Relaxed crystal structures

KLi3Ti2F12 (R-3c), relaxed in r2SCAN:
{"group": "R-3c", "cell": {"a": 8.926, "c": 24.247}, "sites": [["K", "6b", 0, 0, 0], ["Ti", "12c", 0, 0, 0.1427], ["Li", "18e", 0.2686, 0, 0.25], ["F", "36f", 0.139, -0.0528, 0.186], ["F", "36f", 0.1849, 0.1404, 0.095]]}

KLi3Ti2F12 (P312), relaxed in r2SCAN:
{"group": "P312", "cell": {"a": 9.858, "c": 6.873}, "sites": [["Ti", "1a", 0, 0, 0], ["K", "1b", 0, 0, 0.5], ["Ti", "1c", "1/3", "2/3", 0], ["Li", "3j", 0.1703, -0.1703, 0], ["F", "6l", 0.1402, -0.0242, 0.16], ["F", "6l", 0.1821, -0.319, 0.1504]]}

CsLi3Ti2F12 (P312), relaxed in r2SCAN:
{"group": "P312", "cell": {"a": 9.835, "c": 7.634}, "sites": [["Ti", "1a", 0, 0, 0], ["Cs", "1b", 0, 0, 0.5], ["Ti", "1c", "1/3", "2/3", 0], ["Li", "3j", 0.1695, -0.1695, 0], ["F", "6l", 0.1439, -0.0209, 0.1417], ["F", "6l", 0.1822, -0.3186, 0.1359]]}

KLi3Ti2F12 (R-3), relaxed in r2SCAN:
{"group": "R-3", "cell": {"a": 11.482, "c": 26.577}, "sites": [["Ti", "3a", 0, 0, 0], ["Ti", "9d", 0.5, 0, 0.5], ["K", "6c", 0, 0, 0.2273], ["Li", "18f", 0.124, 0.215, 0.1041], ["F", "18f", 0.0889, 0.1521, 0.0411], ["F", "18f", 0.2538, 0.1823, 0.2245], ["F", "18f", 0.2874, 0.2821, 0.1333], ["F", "18f", 0.1639, 0.0198, 0.1469]]}

Li2TiF6 (P-31c), relaxed in r2SCAN:
{"group": "P-31c", "cell": {"a": 9.113, "c": 14.631}, "sites": [["Ti", "2c", "1/3", "2/3", 0.25], ["Ti", "4f", "1/3", "2/3", 0.9087], ["Li", "12i", 0.5339, 0.4964, 0.9051], ["F", "12i", 0.3608, 0.5123, 0.9874], ["F", "12i", 0.5043, 0.6642, 0.8447], ["F", "12i", 0.4988, 0.3293, 0.8253]]}

LiTi(HF2)F4 (C2/c), relaxed in HSEsol:
{"group": "C2/c", "cell": {"a": 8.009, "b": 7.879, "c": 10.276, "beta": 123.92}, "sites": [["Ti", "4a", 0, 0, 0], ["Li", "4e", 0, 0.6716, 0.25], ["H", "4e", 0, 0.1417, 0.25], ["F", "8f", -0.0593, 0.1429, 0.1215], ["F", "8f", 0.0216, -0.1819, 0.1182], ["F", "8f", -0.2675, -0.0439, -0.1377]]}

NaTi(HF2)F4 (C2/c), relaxed in HSEsol:
{"group": "C2/c", "cell": {"a": 9.211, "b": 7.288, "c": 10.61, "beta": 124.07}, "sites": [["Ti", "4a", 0, 0, 0], ["Na", "4e", 0, 0.5986, 0.25], ["H", "4e", 0, 0.1458, 0.25], ["F", "8f", -0.0372, 0.1533, 0.1293], ["F", "8f", -0.0317, -0.2042, 0.0801], ["F", "8f", -0.234, 0.0079, -0.1475]]}

LiTi(HF2)F4 (P-1), relaxed in HSEsol:
{"group": "P-1", "cell": {"a": 5.565, "b": 5.599, "c": 10.3, "alpha": 77.31, "beta": 88.88, "gamma": 117.08}, "sites": [["Ti", "1a", 0, 0, 0], ["Ti", "1f", 0.5, 0, 0.5], ["H", "1d", 0.5, 0, 0], ["H", "1c", 0, 0.5, 0], ["Li", "2i", 0.8468, 0.7305, 0.3705], ["F", "2i", 0.0474, 0.3276, 0.0483], ["F", "2i", 0.3838, 0.1223, -0.0168], ["F", "2i", 0.9684, 0.8284, 0.1706], ["F", "2i", 0.6703, 0.937, 0.3642], ["F", "2i", 0.615, 0.3616, 0.4005], ["F", "2i", 0.1818, 0.8791, 0.4226]]}

NaTi(HF2)F4 (P-1), relaxed in r2SCAN:
{"group": "P-1", "cell": {"a": 5.394, "b": 5.919, "c": 5.606, "alpha": 57.3, "beta": 61.39, "gamma": 87.05}, "sites": [["Ti", "1a", 0, 0, 0], ["Na", "1e", 0.5, 0.5, 0], ["H", "1d", 0.5, 0, 0], ["F", "2i", 0.3258, 0.1174, 0.0194], ["F", "2i", 0.807, 0.2344, 0.0879], ["F", "2i", 0.8045, 0.7195, 0.4504]]}

LiTi(HF2)F4 (P1), relaxed in r2SCAN:
{"group": "P1", "cell": {"a": 5.419, "b": 5.319, "c": 5.273, "alpha": 56.13, "beta": 58.77, "gamma": 84.33}, "sites": [["Ti", "1a", 0.979, 0.992, 0.997], ["Li", "1a", 0.5126, 0.5183, -0.0016], ["H", "1a", 0.4568, 0.016, 0.0182], ["F", "1a", 0.2836, 0.1052, 0.0847], ["F", "1a", 0.705, 0.8959, 0.9271], ["F", "1a", 0.7813, 0.2532, 0.1046], ["F", "1a", 0.2282, 0.7526, 0.9037], ["F", "1a", 0.768, 0.6682, 0.4915], ["F", "1a", 0.2339, 0.3308, 0.5158]]}

Na2LiTi3H3F18 (P1), relaxed in r2SCAN:
{"group": "P1", "cell": {"a": 5.416, "b": 17.273, "c": 5.352, "alpha": 59.91, "beta": 58.63, "gamma": 85.23}, "sites": [["Li", "1a", 0.5068, 0.1558, 0.0071], ["Na", "1a", 0.4985, 0.4811, 0.0188], ["Na", "1a", 0.5075, 0.8276, -0.0118], ["Ti", "1a", 0.989, 0.9969, 0.9672], ["Ti", "1a", 0.9641, 0.3005, 1.0402], ["Ti", "1a", 0.9754, 0.6487, 1.0048], ["H", "1a", 0.4783, 0.0066, -0.0305], ["H", "1a", 0.4564, 0.312, 0.033], ["H", "1a", 0.4703, 0.6598, -0.0048], ["F", "1a", 0.3377, 0.048, -0.0407], ["F", "1a", 0.3191, 0.3542, 0.0225], ["F", "1a", 0.3461, 0.7051, -0.0446], ["F", "1a", 0.6706, 0.9519, 0.9835], ["F", "1a", 0.6511, 0.2569, 1.0471], ["F", "1a", 0.6443, 0.6006, 1.0487], ["F", "1a", 0.7863, 0.078, 0.0723], ["F", "1a", 0.7921, 0.3862, 0.134], ["F", "1a", 0.7939, 0.7311, 0.115], ["F", "1a", 0.2146, 0.9194, 0.8641], ["F", "1a", 0.2171, 0.228, 0.9382], ["F", "1a", 0.2135, 0.5753, 0.8851], ["F", "1a", 0.8489, 0.9143, 0.4235], ["F", "1a", 0.7965, 0.2182, 0.5059], ["F", "1a", 0.8543, 0.5665, 0.4563], ["F", "1a", 0.2015, 0.0866, 0.5035], ["F", "1a", 0.1551, 0.3893, 0.5779], ["F", "1a", 0.1501, 0.7384, 0.5457]]}

NaLi2Ti3H3F18 (P1), relaxed in r2SCAN:
{"group": "P1", "cell": {"a": 5.441, "b": 16.548, "c": 5.333, "alpha": 57.77, "beta": 58.95, "gamma": 84.79}, "sites": [["Li", "1a", 0.526, 0.167, 0.02], ["Li", "1a", 0.5139, 0.4836, 0.0653], ["Na", "1a", 0.5156, 0.8237, 0.0418], ["Ti", "1a", 0.005, 0.0018, -0.006], ["Ti", "1a", 0.9871, 0.3173, 0.0393], ["Ti", "1a", 0.9731, 0.634, 0.0861], ["H", "1a", 0.4882, 0.0101, 0.0077], ["H", "1a", 0.4666, 0.326, 0.0566], ["H", "1a", 0.4567, 0.643, 0.0956], ["F", "1a", 0.3217, 0.0432, 0.0518], ["F", "1a", 0.2987, 0.3569, 0.1135], ["F", "1a", 0.298, 0.679, 0.1303], ["F", "1a", 0.7121, 0.9643, 0.959], ["F", "1a", 0.7091, 0.2844, -0.0212], ["F", "1a", 0.6867, 0.5981, 0.0404], ["F", "1a", 0.7978, 0.0836, 0.1086], ["F", "1a", 0.7929, 0.4019, 0.146], ["F", "1a", 0.7901, 0.7188, 0.1966], ["F", "1a", 0.2372, 0.9235, 0.8865], ["F", "1a", 0.235, 0.2405, 0.9449], ["F", "1a", 0.229, 0.56, 0.9824], ["F", "1a", 0.8322, 0.9021, 0.4642], ["F", "1a", 0.7862, 0.2192, 0.5171], ["F", "1a", 0.7768, 0.5352, 0.564], ["F", "1a", 0.2446, 0.1061, 0.5269], ["F", "1a", 0.2329, 0.421, 0.5723], ["F", "1a", 0.1911, 0.7388, 0.6196]]}

NaLi2Ti3H3F18 (P1), relaxed in r2SCAN0:
{"group": "P1", "cell": {"a": 5.424, "b": 16.729, "c": 5.372, "alpha": 57.67, "beta": 58.29, "gamma": 84.24}, "sites": [["Li", "1a", 0.526, 0.167, 0.02], ["Li", "1a", 0.5146, 0.4836, 0.0664], ["Na", "1a", 0.5145, 0.8234, 0.0419], ["Ti", "1a", 0.0007, 0.0004, -0.0046], ["Ti", "1a", 0.9838, 0.3157, 0.0406], ["Ti", "1a", 0.9703, 0.6323, 0.0864], ["H", "1a", 0.4846, 0.0098, 0.0031], ["H", "1a", 0.4633, 0.3256, 0.0526], ["H", "1a", 0.4549, 0.6433, 0.0889], ["F", "1a", 0.3262, 0.0454, 0.0268], ["F", "1a", 0.3015, 0.3587, 0.0915], ["F", "1a", 0.3047, 0.6817, 0.1028], ["F", "1a", 0.7023, 0.96, 0.9804], ["F", "1a", 0.7002, 0.2797, -0.0009], ["F", "1a", 0.6758, 0.593, 0.0647], ["F", "1a", 0.798, 0.0839, 0.0956], ["F", "1a", 0.7921, 0.4015, 0.1339], ["F", "1a", 0.7932, 0.7195, 0.1779], ["F", "1a", 0.2296, 0.9208, 0.9009], ["F", "1a", 0.23, 0.2385, 0.955], ["F", "1a", 0.2237, 0.5573, 0.9944], ["F", "1a", 0.8325, 0.9067, 0.4643], ["F", "1a", 0.7873, 0.223, 0.5168], ["F", "1a", 0.7804, 0.54, 0.5634], ["F", "1a", 0.2357, 0.0993, 0.5256], ["F", "1a", 0.2253, 0.4144, 0.5715], ["F", "1a", 0.1836, 0.7307, 0.6171]]}

NaLiTi2H2F12 (P1), relaxed in r2SCAN0:
{"group": "P1", "cell": {"a": 5.419, "b": 22.663, "c": 5.382, "alpha": 58.5, "beta": 58.41, "gamma": 84.63}, "sites": [["Li", "1a", 0.5223, 0.1207, 0.0266], ["Li", "1a", 0.507, 0.3529, 0.0901], ["Na", "1a", 0.502, 0.6019, 0.0847], ["Na", "1a", 0.5164, 0.869, 0.0267], ["Ti", "1a", -0.0001, -0.0014, -0.0072], ["Ti", "1a", 0.9792, 0.23, 0.0548], ["Ti", "1a", 0.9619, 0.4623, 0.1169], ["Ti", "1a", 0.9801, 0.7304, 0.0564], ["H", "1a", 0.4845, 0.0056, 0.0001], ["H", "1a", 0.4599, 0.2376, 0.0651], ["H", "1a", 0.4484, 0.4708, 0.1163], ["H", "1a", 0.4719, 0.7391, 0.0485], ["F", "1a", 0.3307, 0.033, 0.016], ["F", "1a", 0.301, 0.2628, 0.0996], ["F", "1a", 0.3023, 0.5001, 0.1231], ["F", "1a", 0.343, 0.7721, 0.0158], ["F", "1a", 0.6973, 0.9677, 0.985], ["F", "1a", 0.6926, 0.2027, 0.0177], ["F", "1a", 0.6626, 0.4323, 0.1028], ["F", "1a", 0.6562, 0.695, 0.0932], ["F", "1a", 0.798, 0.0605, 0.0915], ["F", "1a", 0.7886, 0.2935, 0.1468], ["F", "1a", 0.789, 0.5274, 0.2048], ["F", "1a", 0.8018, 0.7944, 0.1513], ["F", "1a", 0.2266, 0.9397, 0.8981], ["F", "1a", 0.2243, 0.173, 0.9692], ["F", "1a", 0.2134, 0.4067, 0.0267], ["F", "1a", 0.2141, 0.6731, 0.9537], ["F", "1a", 0.8381, 0.9321, 0.4554], ["F", "1a", 0.7863, 0.1636, 0.5249], ["F", "1a", 0.7759, 0.3966, 0.588], ["F", "1a", 0.8452, 0.6669, 0.5155], ["F", "1a", 0.2312, 0.0699, 0.5283], ["F", "1a", 0.2177, 0.3011, 0.5908], ["F", "1a", 0.1701, 0.5323, 0.6518], ["F", "1a", 0.1675, 0.7993, 0.5911]]}

NaLiTi2H2F12 (P1), relaxed in r2SCAN:
{"group": "P1", "cell": {"a": 5.429, "b": 33.79, "c": 5.334, "alpha": 58.72, "beta": 58.92, "gamma": 85}, "sites": [["Li", "1a", 0.522, 0.0817, 0.0261], ["Li", "1a", 0.5013, 0.2352, 0.0937], ["Li", "1a", 0.4819, 0.3888, 0.162], ["Na", "1a", 0.4812, 0.5553, 0.1555], ["Na", "1a", 0.4992, 0.7348, 0.0916], ["Na", "1a", 0.5168, 0.9141, 0.0289], ["Ti", "1a", 0.0057, 0.0014, -0.0076], ["Ti", "1a", 0.9817, 0.1551, 0.0552], ["Ti", "1a", 0.9577, 0.3079, 0.124], ["Ti", "1a", 0.9392, 0.4622, 0.1891], ["Ti", "1a", 0.9621, 0.642, 0.1247], ["Ti", "1a", 0.9808, 0.8216, 0.0623], ["H", "1a", 0.4902, 0.0054, 0.005], ["H", "1a", 0.4611, 0.159, 0.0743], ["H", "1a", 0.4379, 0.3124, 0.1396], ["H", "1a", 0.4261, 0.4673, 0.1922], ["H", "1a", 0.4567, 0.6478, 0.1148], ["H", "1a", 0.475, 0.8272, 0.0533], ["F", "1a", 0.3294, 0.0231, 0.0364], ["F", "1a", 0.2924, 0.1741, 0.133], ["F", "1a", 0.27, 0.3277, 0.1966], ["F", "1a", 0.2728, 0.4862, 0.2147], ["F", "1a", 0.3317, 0.671, 0.0745], ["F", "1a", 0.3495, 0.8503, 0.0142], ["F", "1a", 0.7058, 0.9814, 0.9714], ["F", "1a", 0.7031, 0.1387, -0.0051], ["F", "1a", 0.6798, 0.292, 0.0609], ["F", "1a", 0.646, 0.4435, 0.1554], ["F", "1a", 0.6324, 0.6175, 0.1687], ["F", "1a", 0.6516, 0.797, 0.1062], ["F", "1a", 0.7968, 0.0416, 0.1068], ["F", "1a", 0.7832, 0.1961, 0.1653], ["F", "1a", 0.7624, 0.349, 0.2356], ["F", "1a", 0.7586, 0.5042, 0.2984], ["F", "1a", 0.7849, 0.6849, 0.2258], ["F", "1a", 0.8017, 0.8643, 0.1646], ["F", "1a", 0.2371, 0.963, 0.8816], ["F", "1a", 0.2305, 0.1177, 0.9551], ["F", "1a", 0.2083, 0.2707, 0.0261], ["F", "1a", 0.1956, 0.4261, 0.084], ["F", "1a", 0.1964, 0.6037, 0.0154], ["F", "1a", 0.2156, 0.7835, 0.9505], ["F", "1a", 0.844, 0.9547, 0.456], ["F", "1a", 0.7845, 0.108, 0.5257], ["F", "1a", 0.7572, 0.2604, 0.5944], ["F", "1a", 0.7498, 0.4155, 0.6613], ["F", "1a", 0.8356, 0.5992, 0.5861], ["F", "1a", 0.8564, 0.7789, 0.5228], ["F", "1a", 0.2378, 0.0512, 0.5296], ["F", "1a", 0.2268, 0.2053, 0.5966], ["F", "1a", 0.1999, 0.3578, 0.6634], ["F", "1a", 0.1465, 0.5116, 0.7258], ["F", "1a", 0.1404, 0.6883, 0.6563], ["F", "1a", 0.1606, 0.8683, 0.5944]]}

NaLiTi2H2F12 (C2/c), relaxed in r2SCAN:
{"group": "C2/c", "cell": {"a": 14.235, "b": 6.313, "c": 10.549, "beta": 108.69}, "sites": [["Li", "4c", 0.25, 0.25, 0], ["Na", "4e", 0, 0.512, 0.25], ["Ti", "8f", 0.108, 0.0349, 0.6717], ["H", "8f", 0.1159, 0.4756, 0.5298], ["F", "4a", 0, 0, 0], ["F", "4e", 0, 0.8892, 0.25], ["F", "8f", 0.0877, 0.2368, 0.2093], ["F", "8f", 0.0976, 0.3284, 0.628], ["F", "8f", 0.1208, 0.4308, 0.9595], ["F", "8f", 0.1966, 0.0203, 0.0882], ["F", "8f", 0.1982, 0.0928, 0.8319]]}

NaLiTi2H2F12 (C2/c), relaxed in r2SCAN:
{"group": "C2/c", "cell": {"a": 15.353, "b": 6.105, "c": 10.9, "beta": 108.61}, "sites": [["Na", "4c", 0.25, 0.25, 0], ["Li", "4e", 0, 0.4808, 0.25], ["Ti", "8f", 0.096, 0.0325, 0.6697], ["H", "8f", 0.0965, 0.4492, 0.5091], ["F", "4a", 0, 0, 0], ["F", "4e", 0, 0.8767, 0.25], ["F", "8f", 0.0685, 0.2497, 0.1975], ["F", "8f", 0.0895, 0.3326, 0.6273], ["F", "8f", 0.1034, 0.4747, 0.935], ["F", "8f", 0.1803, 0.023, 0.0922], ["F", "8f", 0.1814, 0.0668, 0.825]]}
